Relaxed structures from a DFT study of SiMe3F adsorbed on hydroxylated α-Al2O3(0001), with 15.3 bridging OH per nm²

They can include metastable forms and reference structures, such as a clean host or a free molecule. Learned potentials proposed many of the starting structures, and made any amorphous part.

The free adsorbate (C3FH9Si), relaxed in r2SCAN+rVV10:
14
C3FH9Si
Si 0.296 0.235 0.204
C 1.054 -0.342 -1.391
H 1.348 0.504 -2.015
H 0.35 -0.95 -1.964
H 1.944 -0.948 -1.207
C -0.131 -1.19 1.315
H 0.748 -1.804 1.524
H -0.528 -0.839 2.27
H -0.885 -1.834 0.857
C -1.168 1.338 -0.092
H -1.575 1.712 0.849
H -1.967 0.802 -0.61
H -0.894 2.199 -0.705
F 1.409 1.116 0.965

A slab (Al49C3FH30O84Si), relaxed in r2SCAN+rVV10 with the first 35 atoms held:
168
Lattice="12.5758 0 0 -6.2879 10.891 0 0 0 28" pbc="T T F"
Al 0.001 0 5
Al 8.085 1.556 5
Al 3.594 3.112 5
Al -0.897 4.668 5
Al 7.187 6.224 5
Al 2.696 7.78 5
Al -1.796 9.335 5
O 11.002 0.59 5.137
O 1.299 1.069 5.137
O 3.871 1.453 5.137
O 6.511 2.146 5.137
O 9.383 2.625 5.137
O -0.621 3.009 5.137
O 2.019 3.702 5.137
O 4.892 4.181 5.137
O 7.464 4.565 5.137
O -2.472 5.258 5.137
O 0.401 5.737 5.137
O 2.972 6.121 5.137
O 5.612 6.814 5.137
O -4.091 7.293 5.137
O -1.519 7.677 5.137
O 1.121 8.369 5.137
O 3.994 8.848 5.137
O 6.565 9.233 5.137
O -3.37 9.925 5.137
O -0.498 10.404 5.137
O 2.074 10.789 5.137
Al 5.391 1.038 6.002
Al 0.899 2.594 6.002
Al 8.984 4.149 6.002
Al 4.492 5.705 6.002
Al 0.001 7.261 6.002
Al -4.49 8.817 6.002
Al 3.594 10.373 6.002
Al 2.696 0.52 6.281
Al 10.781 2.075 6.281
Al 6.287 3.633 6.281
Al 1.798 5.187 6.281
Al -2.694 6.742 6.281
Al 5.39 8.298 6.282
Al 0.898 9.853 6.28
O 4.275 0.065 7.279
O 6.787 0.559 7.28
O 9.595 0.932 7.28
O -0.215 1.62 7.281
O 2.3 2.114 7.28
O 5.105 2.488 7.28
O 7.868 3.178 7.279
O 10.384 3.67 7.277
O 0.618 4.043 7.279
O 3.376 4.735 7.279
O 5.891 5.229 7.277
O 8.701 5.601 7.279
O -1.113 6.286 7.281
O 1.399 6.783 7.278
O 4.207 7.159 7.279
O 6.971 7.845 7.281
O -3.092 8.337 7.277
O -0.285 8.712 7.279
O 2.476 9.403 7.283
O 4.991 9.895 7.279
O -4.775 10.267 7.279
Al 8.083 1.558 8.146
Al -1.797 9.333 8.147
Al 3.595 3.115 8.157
Al -0.892 4.662 8.151
Al 7.187 6.222 8.154
Al 2.696 7.779 8.153
Al -6.287 10.889 8.151
Al 5.387 1.04 8.608
Al 0.905 2.591 8.614
Al 8.983 4.152 8.608
Al 4.489 5.711 8.613
Al -0.001 7.255 8.611
Al -4.497 8.814 8.611
Al 3.587 10.376 8.613
O 8.349 0.128 9.47
O 11.184 0.479 9.469
O 1.116 0.961 9.469
O 3.876 1.662 9.473
O 6.691 2.044 9.47
O 9.204 2.519 9.457
O -0.616 3.228 9.463
O 2.213 3.579 9.47
O 4.705 4.077 9.458
O 7.466 4.797 9.456
O -2.282 5.138 9.467
O 0.222 5.626 9.466
O 2.971 6.351 9.463
O 5.796 6.709 9.466
O 8.301 7.187 9.469
O -1.523 7.888 9.462
O 1.298 8.26 9.467
O 3.8 8.75 9.468
O 6.561 9.457 9.464
O -3.19 9.804 9.468
O -0.696 10.298 9.466
Al 2.701 0.509 10.391
Al 10.787 2.072 10.386
Al 6.291 3.665 10.387
Al 1.815 5.178 10.388
Al -2.694 6.72 10.388
Al 5.385 8.3 10.39
Al 0.882 9.855 10.378
Al 12.556 0.019 10.722
Al 8.077 1.593 10.705
Al 3.603 3.115 10.736
Al -0.905 4.681 10.722
Al 7.168 6.255 10.732
Al 2.661 7.814 10.728
Al -1.834 9.31 10.714
O 6.871 0.513 11.601
O 9.595 1.098 11.57
O -0.419 1.54 11.629
O 2.476 1.983 11.616
H 0.329 2.161 11.648
O 5.15 2.765 11.631
O 7.685 3.117 11.603
O -2.036 3.551 11.608
H 8.431 3.74 11.63
O 0.634 4.202 11.568
O 3.182 4.646 11.616
O 6.021 5.141 11.578
O 8.708 5.75 11.563
O -1.313 6.198 11.629
O 1.548 6.666 11.61
O 4.202 7.344 11.573
O 6.762 7.775 11.632
O -2.952 8.188 11.61
O -0.282 8.9 11.57
O 2.244 9.351 11.617
O 5.138 9.786 11.609
H 2.996 9.967 11.648
O -4.769 10.431 11.571
H 4.887 0.383 11.701
H 3.944 5.249 11.65
H -0.558 6.811 11.653
H 7.51 8.396 11.653
O -2.244 10.81 11.655
H 5.573 1.909 11.757
H -1.645 3.265 12.437
H 6.263 4.779 12.432
H 1.943 6.389 12.44
H -2.553 7.915 12.44
H 5.53 9.499 12.437
H 7.183 0.194 12.454
H 9.749 1.366 12.476
H 2.851 1.732 12.463
H 0.807 4.458 12.473
H 8.876 5.991 12.473
H 4.374 7.591 12.48
H -0.122 9.137 12.485
H -4.607 10.705 12.473
H 4.523 2.065 13.854
H 7.471 2.335 13.857
F 0.102 10.379 14.23
H 3.735 0.652 14.595
C 4.454 1.459 14.761
C 7.488 1.968 14.889
H 8.463 1.515 15.086
Si 6.115 0.764 15.206
H 7.391 2.837 15.547
H 4.073 2.097 15.562
C 6.15 0.079 16.932
H -0.925 10.227 17.078
H 0.82 10.492 17.147
H 6 0.871 17.67

A slab (Al49C3FH30O84Si), relaxed in r2SCAN+rVV10 with the first 35 atoms held:
168
Lattice="12.5758 0 0 -6.2879 10.891 0 0 0 28" pbc="T T F"
Al 0.001 0 5
Al 8.085 1.556 5
Al 3.594 3.112 5
Al -0.897 4.668 5
Al 7.187 6.224 5
Al 2.696 7.78 5
Al -1.796 9.335 5
O 11.002 0.59 5.137
O 1.299 1.069 5.137
O 3.871 1.453 5.137
O 6.511 2.146 5.137
O 9.383 2.625 5.137
O -0.621 3.009 5.137
O 2.019 3.702 5.137
O 4.892 4.181 5.137
O 7.464 4.565 5.137
O -2.472 5.258 5.137
O 0.401 5.737 5.137
O 2.972 6.121 5.137
O 5.612 6.814 5.137
O -4.091 7.293 5.137
O -1.519 7.677 5.137
O 1.121 8.369 5.137
O 3.994 8.848 5.137
O 6.565 9.233 5.137
O -3.37 9.925 5.137
O -0.498 10.404 5.137
O 2.074 10.789 5.137
Al 5.391 1.038 6.002
Al 0.899 2.594 6.002
Al 8.984 4.149 6.002
Al 4.492 5.705 6.002
Al 0.001 7.261 6.002
Al -4.49 8.817 6.002
Al 3.594 10.373 6.002
Al 2.696 0.519 6.281
Al 10.78 2.075 6.281
Al 6.289 3.631 6.281
Al 1.797 5.187 6.282
Al -2.694 6.742 6.281
Al 5.39 8.299 6.281
Al 0.899 9.854 6.28
O 4.276 0.066 7.28
O 6.789 0.559 7.278
O 9.598 0.933 7.279
O -0.216 1.621 7.281
O 2.297 2.115 7.278
O 5.107 2.489 7.279
O 7.869 3.177 7.281
O 10.382 3.671 7.279
O 0.615 4.044 7.279
O 3.377 4.733 7.281
O 5.89 5.227 7.279
O 8.699 5.6 7.279
O -1.115 6.289 7.28
O 1.399 6.782 7.278
O 4.208 7.156 7.28
O 6.969 7.844 7.282
O -3.093 8.338 7.278
O -0.284 8.712 7.278
O 2.479 9.401 7.279
O 4.993 9.895 7.278
O -4.775 10.268 7.279
Al 0.002 -0.001 8.151
Al 8.087 1.555 8.15
Al 3.594 3.11 8.15
Al -0.896 4.667 8.153
Al 7.187 6.221 8.152
Al 2.695 7.779 8.152
Al -1.794 9.333 8.15
Al 5.388 1.038 8.61
Al 0.896 2.595 8.613
Al 8.982 4.15 8.611
Al 4.486 5.707 8.612
Al -0.001 7.26 8.612
Al -4.494 8.817 8.611
Al 3.591 10.373 8.611
O 8.361 0.121 9.464
O 11.186 0.478 9.47
O 1.112 0.964 9.465
O 3.87 1.677 9.461
O 6.696 2.034 9.467
O 9.197 2.52 9.467
O -0.622 3.231 9.467
O 2.202 3.589 9.472
O 4.707 4.076 9.467
O 7.462 4.788 9.464
O -2.289 5.144 9.468
O 0.212 5.628 9.462
O 2.969 6.343 9.466
O 5.795 6.699 9.472
O 8.298 7.188 9.467
O -1.521 7.901 9.462
O 1.305 8.262 9.461
O 3.807 8.745 9.466
O 6.563 9.456 9.464
O -3.187 9.813 9.467
O -0.685 10.301 9.466
Al 2.696 0.518 10.38
Al 10.782 2.074 10.388
Al 6.291 3.629 10.381
Al 1.793 5.185 10.399
Al -2.692 6.74 10.385
Al 5.39 8.298 10.386
Al 0.899 9.851 10.385
Al 12.554 0.021 10.723
Al 8.064 1.574 10.721
Al 3.573 3.132 10.719
Al -0.917 4.687 10.726
Al 7.164 6.245 10.724
Al 2.67 7.795 10.722
Al -1.82 9.355 10.721
O 6.94 0.443 11.612
H 4.823 0.599 11.645
O 9.605 1.098 11.569
O -0.421 1.542 11.631
O 2.45 1.996 11.607
O 5.118 2.651 11.562
O 7.664 3.097 11.63
O -2.045 3.554 11.612
H 8.421 3.707 11.647
O 0.619 4.219 11.585
O 3.176 4.653 11.627
O 6.048 5.106 11.623
H 3.916 5.283 11.632
O 8.706 5.767 11.569
O -1.322 6.212 11.624
O 1.53 6.674 11.581
H -0.563 6.821 11.641
O 4.214 7.326 11.567
O 6.764 7.766 11.63
O -2.943 8.222 11.611
H 7.519 8.379 11.648
O -0.278 8.883 11.567
O 2.272 9.319 11.631
O 5.145 9.778 11.615
H 3.026 9.933 11.649
O -4.767 10.434 11.566
O -2.22 10.878 11.627
H 0.328 2.162 11.656
H 7.346 0.149 12.431
H 2.849 1.679 12.422
H -1.641 3.274 12.437
H 6.484 4.797 12.421
H -2.536 7.931 12.431
H 5.555 9.484 12.432
H 9.773 1.364 12.472
H 5.315 2.881 12.468
H 0.778 4.512 12.485
H 8.877 6.032 12.472
H 1.773 6.43 12.477
H 4.359 7.618 12.466
H -0.113 9.141 12.473
H -4.597 10.69 12.471
H 3.371 3.218 13.734
H 4.598 5.921 13.767
F 1.532 5.489 14.256
C 3.138 3.269 14.8
C 4.219 6.14 14.768
H 3.933 7.195 14.811
H 2.277 2.626 14.995
Si 2.784 5.043 15.192
H 3.988 2.886 15.371
H 5.038 5.995 15.477
C 2.213 5.299 16.941
H 1.967 6.346 17.128
H 1.324 4.702 17.156
H 2.989 5.007 17.653

A slab (Al49C3FH30O84Si), relaxed in r2SCAN+rVV10 with the first 35 atoms held:
168
Lattice="12.5758 0 0 -6.2879 10.891 0 0 0 28" pbc="T T F"
Al 0.001 0 5
Al 8.085 1.556 5
Al 3.594 3.112 5
Al -0.897 4.668 5
Al 7.187 6.224 5
Al 2.696 7.78 5
Al -1.796 9.335 5
O 11.002 0.59 5.137
O 1.299 1.069 5.137
O 3.871 1.453 5.137
O 6.511 2.146 5.137
O 9.383 2.625 5.137
O -0.621 3.009 5.137
O 2.019 3.702 5.137
O 4.892 4.181 5.137
O 7.464 4.565 5.137
O -2.472 5.258 5.137
O 0.401 5.737 5.137
O 2.972 6.121 5.137
O 5.612 6.814 5.137
O -4.091 7.293 5.137
O -1.519 7.677 5.137
O 1.121 8.369 5.137
O 3.994 8.848 5.137
O 6.565 9.233 5.137
O -3.37 9.925 5.137
O -0.498 10.404 5.137
O 2.074 10.789 5.137
Al 5.391 1.038 6.002
Al 0.899 2.594 6.002
Al 8.984 4.149 6.002
Al 4.492 5.705 6.002
Al 0.001 7.261 6.002
Al -4.49 8.817 6.002
Al 3.594 10.373 6.002
Al 2.696 0.519 6.28
Al 10.78 2.075 6.281
Al 6.289 3.631 6.281
Al 1.797 5.187 6.281
Al -2.694 6.742 6.281
Al 5.391 8.299 6.281
Al 0.899 9.854 6.281
O 4.275 0.066 7.28
O 6.789 0.559 7.278
O 9.597 0.933 7.279
O -0.216 1.621 7.28
O 2.297 2.115 7.277
O 5.107 2.489 7.279
O 7.868 3.177 7.281
O 10.382 3.671 7.279
O 0.615 4.045 7.279
O 3.377 4.733 7.28
O 5.891 5.227 7.278
O 8.7 5.6 7.279
O -1.114 6.289 7.281
O 1.399 6.783 7.279
O 4.208 7.156 7.279
O 6.971 7.845 7.28
O -3.092 8.338 7.278
O -0.283 8.712 7.279
O 2.478 9.4 7.281
O 4.992 9.894 7.278
O -4.775 10.268 7.278
Al -1.795 9.335 8.15
Al 8.086 1.554 8.152
Al 3.594 3.11 8.15
Al -0.897 4.666 8.152
Al 7.188 6.222 8.152
Al 2.696 7.778 8.151
Al -6.287 10.889 8.151
Al 5.387 1.039 8.611
Al 0.895 2.594 8.611
Al 8.981 4.15 8.613
Al 4.49 5.706 8.611
Al -0.003 7.262 8.612
Al -4.494 8.817 8.611
Al 3.591 10.374 8.612
O 8.359 0.12 9.465
O 11.186 0.479 9.467
O 1.112 0.964 9.466
O 3.868 1.677 9.463
O 6.694 2.033 9.469
O 9.197 2.52 9.467
O -0.622 3.233 9.464
O 2.203 3.59 9.466
O 4.706 4.076 9.465
O 7.462 4.788 9.464
O -2.288 5.146 9.469
O 0.214 5.632 9.466
O 2.971 6.345 9.462
O 5.797 6.701 9.467
O 8.299 7.188 9.467
O -1.521 7.9 9.465
O 1.302 8.257 9.473
O 3.807 8.743 9.466
O 6.564 9.456 9.462
O -3.187 9.814 9.466
O -0.685 10.301 9.465
Al 2.695 0.518 10.388
Al 10.782 2.074 10.388
Al 6.289 3.629 10.388
Al 1.797 5.185 10.381
Al -2.694 6.741 10.389
Al 5.393 8.297 10.386
Al 0.896 9.853 10.389
Al 12.555 0.021 10.722
Al 8.063 1.577 10.724
Al 3.571 3.13 10.72
Al -0.919 4.688 10.724
Al 7.165 6.244 10.723
Al 2.677 7.8 10.722
Al -1.822 9.355 10.718
O 6.94 0.444 11.614
H 4.818 0.604 11.648
O 9.604 1.098 11.569
O -0.423 1.541 11.628
O 2.445 2.001 11.609
O 5.112 2.655 11.567
O 7.661 3.098 11.628
O -2.044 3.555 11.61
O 0.624 4.215 11.568
O 3.175 4.657 11.62
O 6.037 5.112 11.61
H 3.934 5.266 11.624
O 8.705 5.766 11.569
O -1.322 6.209 11.63
O 1.552 6.667 11.612
O 4.218 7.321 11.566
O 6.762 7.764 11.629
O -2.945 8.223 11.609
O -0.285 8.89 11.579
O 2.277 9.325 11.626
O 5.141 9.779 11.603
H 3.025 9.947 11.625
O -4.768 10.434 11.566
O -2.22 10.877 11.626
H 0.331 2.155 11.651
H 8.413 3.714 11.651
H -0.572 6.826 11.66
H 7.514 8.38 11.654
H 7.34 0.159 12.439
H 2.833 1.719 12.44
H -1.654 3.272 12.44
H 6.428 4.828 12.44
H 1.953 6.356 12.427
H -2.55 7.944 12.439
H 5.515 9.506 12.443
H 9.775 1.351 12.476
H 5.279 2.906 12.475
H 0.789 4.47 12.476
H 8.874 6.022 12.475
H 4.414 7.557 12.472
H -0.173 9.211 12.474
H -4.601 10.683 12.474
H 0.988 8.023 13.698
H 3.727 9.205 13.761
H 3.349 5.765 13.917
C 1.011 8.13 14.786
H 4.984 8.526 14.83
C 3.963 8.916 14.789
C 3.17 5.936 14.983
H 0.763 9.165 15.036
H 0.241 7.483 15.213
H 2.393 5.237 15.303
Si 2.705 7.688 15.402
H 3.931 9.825 15.395
H 4.09 5.665 15.508
F 2.686 7.774 17.01

A slab (Al49C3FH30O84Si), relaxed in r2SCAN+rVV10 with the first 35 atoms held:
168
Lattice="12.5758 0 0 -6.2879 10.891 0 0 0 28" pbc="T T F"
Al 0.001 0 5
Al 8.085 1.556 5
Al 3.594 3.112 5
Al -0.897 4.668 5
Al 7.187 6.224 5
Al 2.696 7.78 5
Al -1.796 9.335 5
O 11.002 0.59 5.137
O 1.299 1.069 5.137
O 3.871 1.453 5.137
O 6.511 2.146 5.137
O 9.383 2.625 5.137
O -0.621 3.009 5.137
O 2.019 3.702 5.137
O 4.892 4.181 5.137
O 7.464 4.565 5.137
O -2.472 5.258 5.137
O 0.401 5.737 5.137
O 2.972 6.121 5.137
O 5.612 6.814 5.137
O -4.091 7.293 5.137
O -1.519 7.677 5.137
O 1.121 8.369 5.137
O 3.994 8.848 5.137
O 6.565 9.233 5.137
O -3.37 9.925 5.137
O -0.498 10.404 5.137
O 2.074 10.789 5.137
Al 5.391 1.038 6.002
Al 0.899 2.594 6.002
Al 8.984 4.149 6.002
Al 4.492 5.705 6.002
Al 0.001 7.261 6.002
Al -4.49 8.817 6.002
Al 3.594 10.373 6.002
Al 2.695 0.519 6.281
Al 10.78 2.075 6.28
Al 6.289 3.631 6.281
Al 1.798 5.187 6.281
Al -2.694 6.743 6.281
Al 5.39 8.299 6.282
Al 0.899 9.854 6.281
O 4.275 0.065 7.282
O 6.788 0.559 7.278
O 9.597 0.933 7.278
O -0.215 1.622 7.279
O 2.298 2.115 7.278
O 5.106 2.489 7.279
O 7.869 3.177 7.28
O 10.382 3.671 7.278
O 0.615 4.045 7.279
O 3.377 4.733 7.281
O 5.891 5.227 7.278
O 8.7 5.601 7.279
O -1.114 6.289 7.281
O 1.399 6.782 7.279
O 4.208 7.155 7.279
O 6.97 7.845 7.281
O -3.092 8.338 7.279
O -0.284 8.712 7.279
O 2.478 9.401 7.28
O 4.992 9.894 7.278
O -4.775 10.268 7.28
Al 7.187 6.222 8.15
Al 0 0 8.151
Al 8.086 1.554 8.15
Al 3.595 3.111 8.151
Al -0.896 4.666 8.151
Al 2.697 7.779 8.153
Al -1.795 9.333 8.152
Al 5.387 1.038 8.611
Al 0.896 2.594 8.611
Al 8.981 4.15 8.61
Al 4.489 5.707 8.613
Al -0.001 7.261 8.611
Al -4.496 8.818 8.612
Al 3.592 10.372 8.612
O 8.36 0.121 9.462
O 11.186 0.482 9.461
O 1.112 0.966 9.465
O 3.868 1.676 9.464
O 6.694 2.033 9.467
O 9.196 2.521 9.466
O -0.622 3.232 9.464
O 2.203 3.589 9.47
O 4.705 4.075 9.464
O 7.463 4.789 9.461
O -2.287 5.145 9.467
O 0.214 5.632 9.467
O 2.971 6.343 9.467
O 5.795 6.701 9.472
O 8.3 7.188 9.467
O -1.52 7.9 9.464
O 1.304 8.256 9.468
O 3.805 8.74 9.462
O 6.562 9.455 9.466
O -3.188 9.811 9.472
O -0.685 10.299 9.467
Al 2.695 0.518 10.385
Al 10.78 2.072 10.385
Al 6.289 3.629 10.38
Al 1.799 5.186 10.388
Al -2.692 6.741 10.381
Al 5.386 8.297 10.399
Al 0.901 9.852 10.385
Al 12.551 0.016 10.722
Al 8.061 1.576 10.721
Al 3.571 3.133 10.723
Al -0.919 4.686 10.721
Al 7.166 6.243 10.719
Al 2.675 7.799 10.726
Al -1.819 9.356 10.724
O 6.939 0.443 11.611
H 4.824 0.6 11.648
O 9.603 1.103 11.567
O -0.422 1.54 11.63
O 2.45 1.999 11.615
H 0.331 2.154 11.649
O 5.114 2.655 11.566
O 7.661 3.098 11.627
O -2.043 3.555 11.612
H 8.416 3.711 11.645
O 0.622 4.21 11.569
O 3.171 4.654 11.631
O 6.043 5.107 11.607
O 8.71 5.763 11.562
O -1.319 6.208 11.63
O 1.548 6.666 11.612
H -0.562 6.819 11.647
O 4.211 7.331 11.585
O 6.768 7.764 11.628
O -2.935 8.218 11.623
H 7.508 8.394 11.632
O -0.277 8.879 11.569
O 2.271 9.323 11.624
O 5.123 9.786 11.581
H 3.03 9.932 11.641
O -4.768 10.438 11.567
O -2.219 10.878 11.63
H 3.921 5.273 11.657
H 7.345 0.151 12.431
H 2.86 1.705 12.432
H -1.638 3.261 12.432
H 6.442 4.789 12.421
H 1.952 6.386 12.437
H -2.498 7.909 12.421
H 9.769 1.359 12.473
H 5.284 2.911 12.471
H 0.79 4.476 12.472
H 8.903 5.998 12.469
H 4.369 7.625 12.485
H -0.106 9.144 12.472
H 5.365 9.543 12.477
H -4.623 10.728 12.466
H 6.939 6.332 13.736
H -4.386 9.024 13.761
F 5.121 8.614 14.26
C 6.714 6.385 14.803
C -4.761 9.247 14.763
H -5.04 10.304 14.806
H 5.85 5.747 15.005
Si 6.373 8.162 15.193
H 7.565 5.998 15.368
H -3.941 9.097 15.47
C 5.81 8.427 16.943
H 5.572 9.477 17.127
H 4.917 7.837 17.164
H 6.587 8.133 17.653
